Relaxed structures from a DFT study of these cases:
- an O vacancy with added S near the interface of amorphous HfO2 on amorphous In2O3
- an O vacancy near the interface of amorphous HfO2 on amorphous In2O3

They can include metastable forms and reference structures, such as a clean host or a free molecule. Learned potentials proposed many of the starting structures, and made any amorphous part.

A periodic cell (Hf40In52O157S, charge +2), relaxed in r2SCAN:
250
Lattice="11 0 0 0 11 0 0 0 26.2338" pbc="T T T"
O 7.733 3.711 0.006
Hf 7.683 8.148 0.207
Hf 5.713 5.401 0.335
O 9.508 7.175 0.258
O 5.79 9.439 0.296
O 10.948 4.594 0.426
In 1.828 5.661 0.467
O 3.974 6.348 0.486
O 1.012 0.854 0.576
In 9.774 0.249 0.651
O 7.673 0.928 0.755
O 2.679 3.669 0.995
O 2.72 9.692 1.104
In 4.181 8.24 1.269
In 5.684 0.319 1.418
In 0.712 2.916 1.414
O 3.743 1.27 1.609
O 6.617 7.06 1.606
O 8.641 9.391 1.636
In 10.745 8.302 1.838
O 9.855 2.001 1.937
O 1.552 7.199 1.998
In 7.864 2.857 2.059
O 5.606 4.541 2.127
In 2.081 0.153 2.457
O 6.074 1.968 2.698
In 4.191 3.043 2.706
O 0.958 4.707 2.914
O 0.196 10.131 3.043
O 8.185 4.655 3.197
O 1.306 1.935 3.306
O 4.308 7.444 3.296
In 7.493 9.21 3.307
O 5.618 10.172 3.277
In 6.339 5.995 3.456
In 10.117 5.343 3.583
In 2.382 6.386 3.698
O 10.007 7.452 3.68
In 10.253 1.458 3.971
O 8.219 1.966 4.136
O 3.504 4.491 4.154
O 7.097 7.614 4.472
O 2.673 10.542 4.499
In 6.328 0.917 4.633
In 1.595 3.568 4.639
O 4.332 1.978 4.685
In 4.252 9.015 4.765
O 10.414 3.443 4.909
In 0.785 9.54 4.992
O 7.9 10.387 4.977
O 2.264 8.009 5.163
In 8.146 3.69 5.353
O 6.336 5.022 5.41
O 1.301 5.579 5.504
In 8.896 7.561 5.569
O 10.72 0.445 5.711
O 9.19 5.539 5.677
In 4.775 3.658 5.857
In 3.213 0.824 6.144
O 5.099 10.641 6.155
O 6.692 2.393 6.303
O 1.87 2.538 6.436
O 10.359 8.849 6.451
O 4.604 7.863 6.586
In 9 10.538 6.686
In 10.785 4.83 6.818
In 2.642 6.686 6.865
O 4.136 5.151 7.224
In 5.983 6.293 7.173
O 7.566 7.876 7.162
In 0.342 1.591 7.538
O 4.221 2.259 7.536
O 1.895 10.866 7.612
O 9.809 3.124 7.655
In 5.703 9.322 7.797
In 6.046 1.379 8.021
O 1.511 4.948 8.074
O 7.427 10.732 8.159
O 10.145 0.088 8.408
O 1.59 7.65 8.366
In 2.945 3.577 8.541
O 9.84 6.006 8.488
In 0.452 9.348 8.493
O 7.203 5.113 8.618
In 8.185 7.231 9.077
O 5.941 7.658 9.072
O 4.722 10.838 9.062
O 1.512 2.097 9.371
In 9.062 4.062 9.374
In 0.697 6.133 9.532
In 2.701 0.31 9.606
O 9.643 8.778 9.604
O 6.492 2.125 9.915
In 8.692 10.832 10.002
O 4.075 4.211 10.106
In 6.092 4.227 10.191
O 1.428 9.863 10.38
O 10.76 4.491 10.508
O 9.397 1.771 10.699
In 5.467 0.615 11.026
In 5.577 7.812 11.093
O 6.618 9.896 11.063
In 0.4 2.602 11.151
O 7.979 4.259 11.236
O 3.535 7.253 11.231
O 7.955 7.364 11.216
O 3.521 1.047 11.434
O 0.678 6.995 11.395
In 9.905 8.161 11.649
O 5.815 5.734 11.671
O 1.993 4.097 11.893
In 2.081 8.563 11.87
In 3.758 5.268 11.976
O 9.09 10.146 12.016
In 8.395 2.597 12.427
O 6.618 1.28 12.726
In 0.334 5.278 12.717
In 7.699 5.837 12.716
O 0.904 1.403 12.863
In 2.926 2.373 13.041
O 10.274 3.557 12.984
In 7.381 9.447 13.083
O 4.582 3.604 13.174
O 5.818 8.155 13.155
O 0.286 8.988 13.187
O 9.612 6.71 13.267
O 3.201 9.105 13.537
In 10.371 10.868 13.487
O 9.238 1.536 14.057
O 7.264 3.497 14.109
S 6.529 0.502 14.184
O 4.065 6.015 14.201
O 1.602 3.818 14.422
O 0.963 6.369 14.441
O 6.912 5.951 14.626
O 3.423 1.114 14.666
Hf 0.125 2.559 14.696
O 8.919 9.211 14.739
Hf 5.453 4.33 14.821
Hf 4.481 8.048 14.761
In 2.162 10.413 14.767
Hf 10.567 7.748 14.919
O 0.427 0.466 15.254
Hf 2.466 5.441 15.514
Hf 8.008 2.384 15.667
O 9.678 3.67 15.693
O 1.1 8.775 15.711
O 6.17 8.399 15.785
O 3.644 3.865 15.998
O 3.778 9.8 16.105
Hf 4.702 0.733 16.196
O 5.939 2.652 16.248
O 9.357 6.561 16.229
O 3.302 7.204 16.303
Hf 7.21 6.868 16.431
O 9.069 0.926 16.564
Hf 8.285 10.072 16.553
O 0.841 2.431 16.689
O 5.707 5.449 16.714
O 6.328 10.784 17.1
O 10.167 9.752 17.236
Hf 9.415 4.796 17.332
O 1.683 5.091 17.345
Hf 2.284 8.584 17.372
Hf 0.046 0.724 17.507
O 8.029 3.327 17.537
O 3.568 1.256 17.658
Hf 2.508 3.158 17.681
O 7.971 8.418 17.707
O 1.587 10.455 17.898
Hf 6.208 4.07 18.02
O 0.687 7.515 18.126
O 7.674 5.707 18.232
O 4.382 3.468 18.572
O 10.599 4.503 18.828
O 8.297 10.552 18.824
Hf 10.047 8.603 18.917
O 1.438 1.681 19.035
Hf 6.466 9.826 18.997
O 10.011 1.614 19.074
O 3.238 9.095 19.18
O 5.869 7.958 19.349
Hf 2.877 0.199 19.417
Hf 1.21 5.859 19.374
O 2.1 3.928 19.637
O 3.148 6.302 19.55
O 4.971 10.952 19.75
O 9.037 7.231 19.935
O 6.116 4.541 20.073
Hf 0.188 2.963 20.165
Hf 7.135 6.48 20.204
O 10.457 9.976 20.277
Hf 8.853 0.663 20.443
Hf 4.073 3.716 20.535
Hf 4.018 7.709 20.495
O 7.16 1.872 20.622
O 0.452 7.508 20.586
O 3.61 1.755 20.835
O 7.066 10.271 21.043
O 0.272 4.963 21.192
O 1.904 10.772 21.224
O 8.402 5.183 21.295
O 9.531 2.542 21.381
Hf 5.582 0.837 21.525
O 5.465 6.704 21.464
Hf 9.874 6.562 21.848
Hf 0.823 9.137 21.755
Hf 7.425 3.55 21.86
O 1.047 2.502 22.008
O 3.158 4.759 21.981
O 7.77 7.632 22.009
O 2.754 8.109 22.006
O 5.342 2.906 22.153
O 9.25 0.168 22.39
O 9.986 8.561 22.636
O 4.229 10.936 22.707
Hf 2.44 1.104 22.825
Hf 7.996 9.592 22.871
Hf 1.29 4.471 23.018
O 6.416 4.838 23.198
O 0.667 6.519 23.162
Hf 10.187 1.818 23.31
Hf 6.417 6.859 23.358
O 6.742 0.381 23.537
O 8.171 2.851 23.564
Hf 4.406 4.433 23.622
O 6.113 8.883 23.632
O 0.771 0.624 23.824
O 2.958 2.855 23.817
O 1.143 9.077 23.817
O 9.244 6.294 23.897
O 4.492 6.485 23.884
O 10.733 3.687 24.018
Hf 2.587 7.346 23.977
O 2.466 5.254 24.52
Hf 4.987 10.335 24.527
Hf 10.443 7.903 24.676
O 3.105 0.459 24.846
O 8.544 9.028 24.78
O 3.495 8.927 24.944
O 9.311 1.177 25.055
Hf 7.372 1.8 25.108
In 9.369 4.768 25.336
O 6.871 6.59 25.362
O 4.981 3.86 25.485
Hf 1.732 10.136 25.548
O 5.442 1.115 25.619
O 1.252 7.387 25.591
In 3.521 2.256 25.88
O 10.838 9.521 26.225

A periodic cell (Hf40In52O157S, charge +3, net moment 1 μB), relaxed in r2SCAN:
250
Lattice="11 0 0 0 11 0 0 0 26.2338" pbc="T T T"
O 10.851 9.472 0.02
Hf 7.693 8.134 0.19
Hf 5.619 5.421 0.338
O 9.503 7.141 0.283
O 5.831 9.459 0.267
O 10.96 4.547 0.479
In 1.843 5.599 0.462
In 9.767 0.197 0.606
O 1.06 0.769 0.574
O 3.91 6.376 0.571
O 7.701 0.889 0.735
O 2.695 3.621 0.993
O 2.695 9.537 1.195
In 0.742 2.796 1.287
In 5.738 0.323 1.398
In 4.35 8.259 1.352
O 3.782 1.219 1.597
O 6.523 7.169 1.658
O 8.635 9.36 1.656
O 9.894 1.938 1.876
In 10.649 8.342 1.881
In 7.927 2.851 2.05
O 5.606 4.555 2.123
O 1.449 7.133 2.081
In 2.127 0.125 2.463
O 6.115 1.982 2.667
In 4.202 3.018 2.7
O 1.09 5.003 2.897
O 8.252 4.683 3.12
O 0.212 10.153 3.078
O 1.383 2.005 3.23
O 5.622 10.15 3.247
In 7.467 9.141 3.322
O 4.282 7.493 3.364
In 6.481 5.922 3.454
In 10.153 5.353 3.6
O 9.994 7.458 3.708
In 2.486 6.426 3.833
In 10.317 1.416 3.898
O 8.288 1.973 4.11
O 3.537 4.479 4.173
O 7.126 7.558 4.524
O 2.687 10.55 4.504
In 6.376 0.922 4.577
In 1.618 3.601 4.645
O 4.361 1.969 4.656
O 10.489 3.454 4.676
In 4.273 9.048 4.823
O 7.913 10.374 4.942
In 0.812 9.558 5.041
O 2.277 8.028 5.266
O 6.445 4.98 5.413
In 8.314 3.607 5.465
O 1.354 5.554 5.604
In 8.94 7.52 5.61
O 10.737 0.447 5.681
O 9.31 5.5 5.731
In 4.839 3.668 5.824
In 3.223 0.843 6.132
O 6.728 2.371 6.226
O 5.133 10.662 6.169
O 1.85 2.542 6.43
O 10.389 8.833 6.478
O 4.654 7.872 6.602
In 9.023 10.517 6.65
In 10.853 4.885 7.017
In 2.695 6.697 6.98
In 6.055 6.29 7.131
O 4.223 5.145 7.249
O 7.642 7.811 7.223
O 9.693 3.092 7.409
In 0.353 1.562 7.52
O 4.239 2.278 7.466
O 1.901 10.865 7.6
In 5.745 9.289 7.85
In 6.039 1.312 7.86
O 7.445 10.708 8.096
O 1.626 4.975 8.166
O 10.158 0.072 8.38
In 3.006 3.544 8.537
O 1.672 7.632 8.513
O 7.287 5.101 8.605
O 10.098 6.192 8.571
In 0.428 9.265 8.558
O 4.729 10.895 8.993
O 5.92 7.578 9.068
In 8.226 7.126 9.152
In 8.71 3.489 9.302
O 1.509 2.128 9.371
In 2.685 0.306 9.592
O 6.656 2.295 9.613
O 9.601 8.782 9.632
In 0.981 6.029 9.816
O 10.444 4.452 9.963
In 8.704 10.795 9.952
O 4.042 4.054 10.226
In 6.031 4.374 10.173
O 1.4 9.911 10.402
O 9.391 1.839 10.588
In 5.594 0.732 10.836
O 6.619 9.881 10.834
In 0.376 2.841 11.093
In 5.505 7.847 11.076
O 3.434 7.289 11.199
O 7.908 7.354 11.23
O 7.859 4.282 11.265
O 3.638 0.994 11.363
O 1.667 4.678 11.503
O 0.537 7.117 11.496
O 5.71 5.801 11.695
In 9.794 8.214 11.752
In 2.012 8.623 11.915
In 3.656 5.31 12.018
O 9.102 10.227 11.966
O 6.908 1.13 12.37
In 8.346 2.647 12.424
In 7.632 5.883 12.745
O 1.012 1.641 12.79
O 10.254 3.687 12.811
In 7.242 9.752 12.901
In 3.063 2.152 13.007
In 0.243 5.497 12.984
O 5.782 8.323 13.105
O 4.438 3.636 13.17
O 0.262 9.074 13.306
O 9.512 6.796 13.394
O 3.19 9.119 13.555
In 10.218 10.858 13.607
O 9.309 1.666 14.034
O 7.194 3.501 14.138
O 1.55 4.052 14.247
O 3.986 6.072 14.185
S 6.568 0.455 14.518
Hf 0.178 2.657 14.593
O 6.741 5.982 14.617
O 8.818 9.333 14.588
O 3.431 1.083 14.728
O 0.802 6.488 14.749
Hf 4.505 8.088 14.749
In 2.152 10.41 14.793
Hf 5.386 4.315 14.851
Hf 10.463 7.986 15.146
O 0.439 0.548 15.194
O 9.701 3.711 15.649
Hf 2.429 5.529 15.559
Hf 8.017 2.384 15.66
O 6.225 8.469 15.756
O 1.179 8.845 15.762
O 3.561 3.874 15.974
O 3.789 9.8 16.153
Hf 4.7 0.675 16.292
O 5.926 2.674 16.301
O 9.215 6.588 16.268
O 3.339 7.232 16.344
Hf 8.073 10.032 16.447
O 9.045 0.832 16.537
Hf 7.128 6.846 16.456
O 0.866 2.479 16.613
O 5.66 5.403 16.737
O 9.996 9.374 16.881
Hf 9.415 4.815 17.316
O 6.264 10.795 17.324
Hf 0.043 0.808 17.424
O 1.689 5.115 17.393
Hf 2.262 8.569 17.428
O 8.069 3.321 17.516
O 3.542 1.251 17.724
Hf 2.509 3.19 17.699
O 7.783 8.409 17.744
O 1.444 10.443 17.929
Hf 6.222 4.03 18.031
O 7.637 5.676 18.25
O 0.632 7.532 18.16
O 4.369 3.495 18.573
O 10.591 4.504 18.83
Hf 9.896 8.656 18.823
O 8.445 10.415 18.796
O 10.004 1.609 19.031
O 1.414 1.718 18.987
Hf 6.521 9.759 19.071
O 3.148 9.1 19.241
Hf 2.842 0.194 19.438
Hf 1.186 5.874 19.408
O 5.822 7.924 19.399
O 3.127 6.322 19.574
O 2.096 3.936 19.672
O 4.942 10.837 19.831
O 9.051 7.223 19.905
O 6.119 4.502 20.099
Hf 0.182 2.965 20.16
Hf 7.13 6.448 20.216
O 10.463 9.921 20.262
Hf 8.899 0.618 20.427
Hf 4.064 3.7 20.543
Hf 4.012 7.707 20.532
O 7.173 1.822 20.593
O 0.496 7.434 20.689
O 3.61 1.736 20.82
O 7.137 10.253 21.035
O 0.252 4.929 21.226
O 1.878 10.774 21.244
O 8.404 5.162 21.292
O 9.54 2.505 21.359
Hf 5.585 0.807 21.519
O 5.464 6.671 21.509
Hf 7.432 3.51 21.832
Hf 0.815 9.113 21.757
Hf 9.877 6.543 21.855
O 1.049 2.483 22.019
O 3.168 4.741 22.012
O 7.788 7.607 22.002
O 2.771 8.089 22.068
O 5.35 2.869 22.151
O 9.29 0.135 22.376
O 9.998 8.533 22.662
O 4.235 10.922 22.72
Hf 2.438 1.07 22.846
Hf 8.021 9.568 22.878
Hf 1.29 4.444 23.036
O 6.44 4.787 23.212
Hf 10.207 1.791 23.292
O 0.637 6.465 23.25
Hf 6.464 6.805 23.373
O 6.764 0.33 23.521
O 8.19 2.803 23.53
Hf 4.429 4.393 23.624
O 6.146 8.834 23.647
O 0.779 0.596 23.834
O 2.985 2.813 23.835
O 1.151 9.029 23.849
O 9.2 6.275 23.913
O 4.538 6.432 23.965
Hf 2.619 7.311 24.01
O 10.749 3.649 24.057
O 2.479 5.217 24.544
Hf 5.014 10.306 24.517
Hf 10.465 7.855 24.692
O 8.573 9.015 24.8
O 3.116 0.392 24.882
O 9.332 1.136 25.03
O 3.53 8.885 24.966
Hf 7.404 1.78 25.091
In 9.384 4.742 25.349
O 6.869 6.556 25.418
O 4.978 3.853 25.514
O 5.468 1.109 25.588
O 1.284 7.367 25.65
Hf 1.776 10.04 25.587
In 3.56 2.206 25.871
O 7.793 3.634 26.222

A periodic cell (Hf40In52O157S), relaxed in r2SCAN:
250
Lattice="11 0 0 0 11 0 0 0 26.2338" pbc="T T T"
O 10.838 9.497 0.002
Hf 7.694 8.136 0.234
Hf 5.58 5.457 0.3
O 9.493 7.183 0.312
O 5.776 9.48 0.28
O 10.885 4.535 0.376
In 1.74 5.622 0.54
O 3.85 6.382 0.5
O 1.004 0.842 0.567
In 9.767 0.224 0.667
O 7.66 0.877 0.746
O 2.635 3.64 0.993
O 2.697 9.685 1.13
In 4.204 8.272 1.254
In 5.666 0.348 1.405
In 0.653 2.883 1.414
O 3.718 1.266 1.604
O 6.455 7.163 1.564
O 8.638 9.407 1.654
O 9.823 1.953 1.949
In 10.737 8.344 1.87
In 7.87 2.909 2.008
O 1.496 7.203 2.023
O 5.551 4.645 2.106
In 2.061 0.176 2.463
O 6.04 2.059 2.595
In 4.152 3.113 2.639
O 0.905 4.691 2.812
O 8.154 4.773 3.108
O 0.211 10.144 3.075
O 1.234 1.926 3.317
O 4.304 7.539 3.301
O 5.658 10.259 3.296
In 6.274 6.169 3.417
In 7.584 9.374 3.397
In 10.122 5.404 3.551
In 2.379 6.479 3.707
O 9.984 7.493 3.666
In 10.165 1.465 4.047
O 8.168 2.101 4.037
O 3.418 4.607 4.079
O 7.156 7.728 4.477
O 2.711 10.628 4.527
In 6.307 1.071 4.555
O 4.253 2.135 4.59
In 1.541 3.604 4.572
In 4.284 9.146 4.743
O 10.352 3.493 4.851
O 8.009 10.619 4.977
In 0.827 9.651 5.052
In 8.041 3.883 5.185
O 2.302 8.071 5.172
O 6.229 5.267 5.342
O 1.151 5.635 5.397
O 9.165 5.592 5.63
In 8.967 7.606 5.582
In 4.689 3.876 5.747
O 10.679 0.448 5.774
In 3.223 0.996 6.148
O 6.605 2.663 6.072
O 5.197 10.963 6.149
O 1.765 2.609 6.39
O 10.503 8.827 6.454
O 4.737 8.212 6.557
In 10.713 4.723 6.78
In 2.415 6.718 6.829
In 8.955 10.384 6.826
O 4.016 5.388 7.118
In 5.819 6.542 7.138
O 7.835 8.401 7.185
O 4.19 2.563 7.393
In 0.348 1.559 7.589
O 1.943 10.962 7.625
O 9.821 3.033 7.668
In 6.065 1.637 7.759
In 5.756 9.607 7.849
O 1.405 5.071 8.041
O 7.44 0.02 8.261
O 7.066 5.465 8.409
O 9.703 5.814 8.382
O 1.734 7.743 8.435
O 10.154 0.011 8.509
In 2.905 3.76 8.53
In 0.569 9.418 8.56
O 4.75 0.272 8.861
In 8.2 7.284 8.992
O 5.985 7.915 9.04
O 1.617 2.184 9.364
O 6.628 2.605 9.477
In 9.189 3.979 9.454
In 0.473 6.371 9.463
O 10.068 8.231 9.514
In 2.809 0.419 9.682
In 6.138 4.564 10.037
In 8.732 0.356 10.104
O 4.113 4.322 10.065
O 1.57 9.964 10.397
O 9.671 2.164 10.543
O 10.878 4.645 10.537
In 5.608 1.132 10.706
O 7.883 7.519 11.114
In 0.599 2.721 11.202
O 7.995 4.435 11.194
In 5.589 7.966 11.151
O 5.31 10.043 11.153
O 3.552 7.284 11.265
O 0.686 7.066 11.434
O 3.697 1.239 11.478
O 7.395 1.07 11.623
In 9.846 8.233 11.641
O 5.813 5.87 11.672
O 9.409 10.228 11.686
In 2.06 8.567 11.841
O 2.062 4.161 11.98
In 3.784 5.322 11.967
In 8.435 2.716 12.386
In 0.321 5.342 12.645
In 7.669 6.033 12.682
O 1.071 1.48 12.895
O 10.322 3.583 12.995
In 2.975 2.425 13.146
O 4.659 3.602 13.134
In 4.909 10.396 13.106
O 9.599 6.722 13.228
O 5.626 8.321 13.301
O 0.25 9.007 13.312
O 3.16 9.144 13.54
In 9.829 10.605 13.675
O 9.25 1.548 13.998
O 7.238 3.407 14.086
O 4.065 5.923 14.265
O 3.673 0.786 14.444
O 0.982 6.273 14.444
O 1.655 3.708 14.482
S 6.782 0.119 14.555
Hf 0.139 2.447 14.624
O 6.885 5.925 14.611
In 1.967 10.323 14.735
Hf 5.481 4.262 14.822
Hf 10.557 7.659 14.929
Hf 4.507 7.908 14.892
O 9.014 9.061 14.972
O 0.284 0.361 15.217
Hf 2.447 5.33 15.528
Hf 7.974 2.259 15.613
O 9.699 3.53 15.701
O 1.08 8.666 15.776
O 3.663 3.747 16.01
O 6.063 8.211 16.059
O 3.712 9.686 16.093
Hf 4.798 0.544 16.242
O 9.379 6.406 16.242
O 5.937 2.54 16.268
O 3.255 7.058 16.405
Hf 7.255 6.746 16.473
O 9.022 0.818 16.574
O 0.908 2.273 16.644
Hf 8.175 9.985 16.608
O 5.751 5.319 16.725
Hf 9.441 4.645 17.317
O 10.138 9.715 17.329
O 1.661 4.955 17.366
Hf 2.275 8.496 17.392
O 6.194 10.613 17.368
Hf 0.015 0.624 17.49
O 8.034 3.204 17.52
O 3.586 1.133 17.653
Hf 2.522 3.035 17.672
O 8.014 8.286 17.78
O 1.576 10.371 17.924
Hf 6.226 3.935 18.022
O 0.674 7.413 18.166
O 7.69 5.578 18.263
O 4.391 3.356 18.593
O 10.599 4.386 18.854
Hf 10.031 8.514 18.924
O 8.261 10.455 18.883
O 1.439 1.589 19.046
O 10.009 1.516 19.08
Hf 6.451 9.683 19.134
O 3.209 8.976 19.234
Hf 2.867 0.101 19.422
Hf 1.202 5.754 19.379
O 5.846 7.805 19.407
O 3.15 6.165 19.602
O 2.103 3.824 19.655
O 4.931 10.809 19.862
O 9.054 7.106 19.972
O 6.128 4.434 20.095
Hf 0.197 2.862 20.169
Hf 7.144 6.361 20.214
O 10.436 9.873 20.324
Hf 8.859 0.57 20.456
Hf 4.06 3.643 20.539
Hf 4.006 7.583 20.54
O 7.153 1.78 20.646
O 0.474 7.413 20.631
O 3.605 1.682 20.86
O 7.053 10.197 21.118
O 0.275 4.881 21.208
O 1.899 10.685 21.247
O 9.534 2.454 21.383
O 8.397 5.099 21.356
O 5.465 6.577 21.523
Hf 5.569 0.763 21.56
Hf 0.823 9.048 21.777
Hf 7.415 3.461 21.872
Hf 9.883 6.483 21.864
O 1.046 2.415 22.024
O 3.163 4.694 22.004
O 7.766 7.573 22.017
O 2.768 8.004 22.07
O 5.335 2.836 22.185
O 9.25 0.09 22.414
O 9.986 8.483 22.669
O 4.221 10.86 22.735
Hf 2.444 1.027 22.829
Hf 7.997 9.516 22.895
Hf 1.297 4.404 23.029
O 0.644 6.435 23.206
Hf 10.197 1.734 23.307
O 6.434 4.745 23.259
Hf 6.455 6.773 23.383
O 6.739 0.303 23.564
O 8.191 2.777 23.567
Hf 4.411 4.362 23.634
O 6.114 8.8 23.67
O 0.779 0.539 23.841
O 2.949 2.789 23.825
O 1.145 8.994 23.847
O 9.202 6.247 23.919
O 10.731 3.607 24.001
O 4.531 6.399 23.988
Hf 2.594 7.267 24.04
O 2.459 5.187 24.534
Hf 4.994 10.28 24.554
Hf 10.434 7.839 24.707
O 8.545 8.992 24.808
O 3.108 0.4 24.858
O 3.492 8.867 24.992
O 9.323 1.112 25.058
Hf 7.375 1.727 25.11
In 9.327 4.654 25.262
O 6.894 6.547 25.403
O 4.924 3.842 25.53
O 5.422 1.111 25.596
O 1.222 7.316 25.62
Hf 1.723 10.099 25.553
In 3.479 2.215 25.88
O 7.737 3.614 26.195

A periodic cell (Hf40In52O157S, charge +2), relaxed in HSE06:
250
Lattice="11 0 0 0 11 0 0 0 26.2338" pbc="T T T"
O 7.8 3.646 0.001
O 10.845 9.524 0.013
Hf 7.696 8.146 0.232
Hf 5.646 5.463 0.343
O 9.508 7.201 0.297
O 5.766 9.456 0.318
O 10.958 4.562 0.413
In 1.805 5.651 0.48
O 3.924 6.402 0.498
O 1.009 0.864 0.591
In 9.786 0.248 0.662
O 7.689 0.907 0.765
O 2.677 3.667 0.998
O 2.701 9.707 1.112
In 4.168 8.279 1.293
In 5.691 0.341 1.427
In 0.717 2.909 1.43
O 3.75 1.286 1.625
O 6.581 7.066 1.601
O 8.625 9.388 1.673
In 10.745 8.302 1.861
O 9.865 1.98 1.963
O 1.518 7.163 2.016
In 7.89 2.847 2.052
O 5.586 4.581 2.127
In 2.076 0.162 2.464
O 6.089 1.999 2.687
In 4.205 3.064 2.705
O 0.939 4.683 2.919
O 0.223 10.102 3.055
O 8.207 4.654 3.187
O 1.298 1.932 3.321
O 4.266 7.522 3.303
In 7.485 9.264 3.344
O 5.627 10.22 3.294
In 6.413 5.991 3.438
In 10.131 5.343 3.6
In 2.383 6.409 3.709
O 10.029 7.43 3.698
In 10.253 1.496 4.005
O 8.22 1.997 4.144
O 3.489 4.505 4.145
O 7.149 7.616 4.44
O 2.663 10.564 4.522
In 6.322 0.957 4.635
In 1.601 3.575 4.636
O 4.342 2.017 4.688
In 4.225 9.05 4.784
O 10.419 3.455 4.934
In 0.782 9.557 5.003
O 7.878 10.434 5.002
O 2.252 8.022 5.184
In 8.131 3.716 5.338
O 6.336 5.048 5.397
O 1.308 5.581 5.508
In 8.918 7.549 5.569
O 10.706 0.456 5.72
O 9.197 5.531 5.692
In 4.771 3.699 5.851
In 3.21 0.859 6.147
O 5.079 10.68 6.165
O 6.688 2.429 6.299
O 1.85 2.536 6.426
O 10.344 8.869 6.438
O 4.613 7.911 6.595
In 8.998 10.545 6.695
In 10.8 4.815 6.816
In 2.635 6.705 6.867
O 7.576 7.857 7.149
O 4.145 5.203 7.201
In 5.984 6.332 7.16
O 4.219 2.307 7.523
In 0.347 1.588 7.558
O 1.897 10.893 7.633
O 9.848 3.138 7.705
In 5.689 9.366 7.804
In 6.039 1.404 8.002
O 1.523 4.96 8.079
O 7.419 10.754 8.145
O 10.139 0.086 8.417
O 1.563 7.658 8.35
O 9.843 6.018 8.488
In 0.461 9.37 8.513
In 2.946 3.591 8.556
O 7.199 5.156 8.624
In 8.191 7.259 9.064
O 5.96 7.723 9.078
O 4.723 10.877 9.059
O 1.527 2.107 9.383
In 9.068 4.123 9.367
In 0.692 6.142 9.522
In 2.712 0.327 9.623
O 9.653 8.784 9.613
O 6.475 2.16 9.88
In 8.678 10.818 10.022
O 4.091 4.253 10.084
In 6.102 4.245 10.178
O 1.473 9.856 10.378
O 10.768 4.496 10.504
O 9.414 1.72 10.756
In 5.493 0.652 11.01
O 6.687 9.971 11.042
In 0.397 2.613 11.148
In 5.597 7.802 11.092
O 7.989 4.251 11.227
O 7.964 7.357 11.198
O 3.557 7.256 11.254
O 3.555 1.069 11.427
O 0.683 6.998 11.38
In 9.908 8.15 11.648
O 5.83 5.736 11.665
O 2.005 4.107 11.894
In 2.089 8.552 11.87
In 3.771 5.265 11.966
O 9.113 10.115 12.038
In 8.418 2.606 12.434
O 6.618 1.315 12.726
In 0.354 5.278 12.708
In 7.715 5.837 12.697
O 0.92 1.416 12.844
In 2.942 2.372 13.044
O 10.294 3.565 12.983
O 5.818 8.217 13.125
In 7.394 9.479 13.089
O 4.582 3.614 13.168
O 9.622 6.701 13.244
O 0.286 8.984 13.183
In 10.412 10.888 13.447
O 3.18 9.103 13.539
O 9.261 1.534 14.052
O 7.285 3.498 14.114
S 6.548 0.53 14.162
O 4.071 6.013 14.196
O 1.626 3.804 14.422
O 0.964 6.353 14.435
O 6.917 5.958 14.594
O 3.44 1.101 14.659
Hf 0.141 2.556 14.693
Hf 4.477 8.038 14.744
Hf 5.471 4.332 14.811
O 8.905 9.184 14.767
In 2.175 10.406 14.783
Hf 10.573 7.746 14.896
O 0.444 0.457 15.23
Hf 2.476 5.433 15.509
Hf 8.028 2.382 15.664
O 9.698 3.661 15.702
O 1.093 8.766 15.717
O 6.145 8.368 15.779
O 3.666 3.871 15.999
O 3.782 9.796 16.102
Hf 4.719 0.726 16.19
O 5.958 2.647 16.24
O 9.366 6.55 16.221
O 3.294 7.207 16.284
Hf 7.224 6.869 16.41
O 9.097 0.93 16.563
Hf 8.322 10.076 16.574
O 0.869 2.416 16.678
O 5.738 5.438 16.689
O 6.348 10.773 17.084
Hf 9.423 4.794 17.332
O 1.706 5.082 17.345
O 10.185 9.759 17.28
Hf 2.289 8.582 17.37
Hf 0.068 0.725 17.511
O 8.038 3.33 17.529
O 3.592 1.249 17.656
Hf 2.53 3.152 17.677
O 7.963 8.418 17.704
O 1.607 10.453 17.9
Hf 6.22 4.071 18.01
O 0.701 7.508 18.14
O 7.678 5.707 18.225
O 4.399 3.465 18.575
O 10.616 4.495 18.822
O 8.297 10.557 18.829
Hf 10.069 8.588 18.946
O 1.461 1.681 19.027
Hf 6.477 9.817 18.991
O 10.04 1.595 19.084
O 3.251 9.09 19.176
Hf 2.893 0.194 19.419
Hf 1.224 5.848 19.374
O 5.877 7.958 19.375
O 2.117 3.923 19.634
O 3.151 6.311 19.561
O 4.987 10.94 19.758
O 9.031 7.23 19.95
O 6.128 4.537 20.068
Hf 0.206 2.956 20.166
Hf 7.138 6.473 20.218
O 10.462 9.965 20.299
Hf 8.869 0.651 20.453
Hf 4.089 3.705 20.536
Hf 4.022 7.713 20.507
O 7.178 1.865 20.647
O 0.441 7.508 20.588
O 3.629 1.743 20.837
O 7.081 10.264 21.047
O 0.283 4.953 21.186
O 1.918 10.759 21.229
O 8.407 5.176 21.306
O 9.56 2.515 21.384
Hf 5.602 0.824 21.53
O 5.467 6.701 21.475
Hf 0.829 9.129 21.775
Hf 7.427 3.547 21.875
Hf 9.88 6.556 21.862
O 1.07 2.496 22.007
O 3.173 4.743 21.983
O 7.776 7.611 22.038
O 2.751 8.108 22.017
O 5.353 2.902 22.151
O 9.257 0.15 22.399
O 9.988 8.542 22.655
O 4.244 10.947 22.722
Hf 2.464 1.106 22.823
Hf 7.995 9.582 22.884
Hf 1.304 4.466 23.01
O 0.688 6.513 23.143
O 6.417 4.836 23.204
Hf 10.203 1.795 23.31
Hf 6.403 6.859 23.373
O 6.75 0.364 23.548
O 8.187 2.831 23.565
Hf 4.407 4.426 23.63
O 6.109 8.882 23.636
O 0.797 0.61 23.819
O 2.978 2.849 23.825
O 1.131 9.061 23.84
O 9.286 6.267 23.931
O 4.488 6.477 23.907
O 10.752 3.662 24.004
Hf 2.575 7.34 23.994
O 2.467 5.245 24.514
Hf 4.989 10.336 24.544
Hf 10.438 7.896 24.7
O 8.536 9.009 24.793
O 3.12 0.474 24.864
O 3.476 8.944 24.944
O 9.334 1.154 25.058
Hf 7.401 1.78 25.12
In 9.395 4.707 25.315
O 6.86 6.598 25.375
O 4.978 3.885 25.505
Hf 1.729 10.161 25.547
O 5.459 1.124 25.629
O 1.234 7.349 25.594
In 3.541 2.266 25.892
